Relaxed structures from a DFT study of gaseous RhCp(thf); name: (cyclopentadienyl)(tetrahydrofuran)rhodium

They can include metastable forms and fragments. An ion may have rearranged or come apart. Learned potentials proposed many of the starting structures.

The neutral form of RhCp(thf) (9 C, 13 H, 1 O and 1 Rh atoms, triplet), relaxed in ωB97X-D3(BJ):
24
pbc="F F F"
Rh -0.234 -1.197 0.605
C -0.48 -3.216 -0.277
C -1.446 -2.343 -0.872
C -0.743 -1.361 -1.637
C 0.653 -1.626 -1.516
C 0.82 -2.766 -0.676
H -0.696 -4.103 0.318
H -2.529 -2.446 -0.803
H -1.198 -0.573 -2.238
H 1.456 -1.064 -1.995
H 1.768 -3.237 -0.414
C -0.748 2.291 0.37
C 0.664 2.119 -0.241
C 1.445 1.373 0.846
O 0.443 0.681 1.612
C -0.63 1.63 1.748
H -1.499 1.767 -0.239
H -1.052 3.345 0.456
H 1.14 3.079 -0.49
H 0.616 1.512 -1.156
H 2.15 0.622 0.47
H 1.972 2.07 1.523
H -0.346 2.36 2.529
H -1.524 1.083 2.075

The cation of RhCp(thf) (9 C, 13 H, 1 O and 1 Rh atoms, charge +1, doublet), relaxed in ωB97X-D3(BJ):
24
pbc="F F F"
Rh -0.043 -1.442 -0.063
C -1.844 -2.657 0.474
C -2.206 -1.388 -0.018
C -1.699 -1.271 -1.387
C -1.055 -2.486 -1.727
C -1.039 -3.287 -0.54
H -2.051 -3.054 1.468
H -2.784 -0.629 0.51
H -1.852 -0.416 -2.047
H -0.582 -2.729 -2.679
H -0.56 -4.263 -0.445
C 0.921 2.683 1.064
C 1.986 2.366 0.009
C 2.073 0.847 0.068
O 0.735 0.414 0.477
C -0.082 1.56 0.862
H 0.463 3.672 0.929
H 1.348 2.639 2.078
H 2.955 2.839 0.218
H 1.654 2.695 -0.989
H 2.304 0.373 -0.897
H 2.781 0.494 0.834
H -0.641 1.274 1.764
H -0.784 1.768 0.038

The anion of RhCp(thf) (9 C, 13 H, 1 O and 1 Rh atoms, charge -1, quartet), relaxed in ωB97X-D3(BJ):
24
pbc="F F F"
Rh -2.191 0.607 -0.315
C -0.641 1.71 1.032
C -1.454 0.895 1.877
C -2.793 1.382 1.802
C -2.809 2.496 0.91
C -1.479 2.698 0.433
H 0.435 1.611 0.889
H -1.108 0.061 2.49
H -3.653 0.977 2.338
H -3.684 3.09 0.641
H -1.157 3.478 -0.258
C 1.642 -0.364 -1.038
C 1.263 -1.292 0.138
C 1.451 -2.7 -0.445
O 2.382 -2.559 -1.518
C 2.008 -1.342 -2.163
H 0.796 0.284 -1.318
H 2.5 0.277 -0.779
H 1.927 -1.132 1.002
H 0.224 -1.119 0.459
H 1.865 -3.433 0.265
H 0.49 -3.086 -0.835
H 2.854 -1.018 -2.788
H 1.132 -1.521 -2.816

The neutral form of Rh(thf) (4 C, 8 H, 1 O and 1 Rh atoms, doublet), relaxed in ωB97X-D3(BJ):
14
pbc="F F F"
Rh -0.925 -2.463 1.016
C 0.246 0.807 0.83
C 1.172 0.05 -0.155
C 0.195 -0.593 -1.145
O -1.034 -0.728 -0.413
C -1.161 0.513 0.299
H 0.357 0.408 1.849
H 0.448 1.888 0.861
H 1.887 0.713 -0.665
H 1.742 -0.729 0.373
H 0.486 -1.591 -1.495
H 0.008 0.063 -2.015
H -1.497 1.288 -0.415
H -1.926 0.375 1.074

The cation of Rh(thf) (4 C, 8 H, 1 O and 1 Rh atoms, charge +1, triplet), relaxed in ωB97X-D3(BJ):
14
pbc="F F F"
Rh -2.502 -2.039 -0.905
C 0.237 1.107 0.56
C 1.259 0.13 -0.032
C 0.408 -0.719 -0.961
O -0.898 -0.768 -0.305
C -0.988 0.229 0.763
H 0.573 1.562 1.501
H 0.016 1.918 -0.152
H 2.073 0.635 -0.57
H 1.706 -0.494 0.758
H 0.762 -1.754 -1.08
H 0.271 -0.256 -1.951
H -1.945 0.759 0.65
H -0.97 -0.309 1.724

The anion of Rh(thf) (4 C, 8 H, 1 O and 1 Rh atoms, charge -1, triplet), relaxed in ωB97X-D3(BJ):
14
pbc="F F F"
Rh 1.858 -2.497 -1.746
C -0.929 -0.083 -0.597
C 0.292 0.864 -0.633
C 0.88 0.739 0.78
O -0.202 0.328 1.615
C -0.907 -0.637 0.835
H -1.865 0.462 -0.798
H -0.825 -0.896 -1.333
H 1.023 0.543 -1.392
H -0.012 1.901 -0.846
H 1.674 -0.031 0.788
H 1.282 1.68 1.187
H -1.904 -0.771 1.284
H -0.366 -1.602 0.855
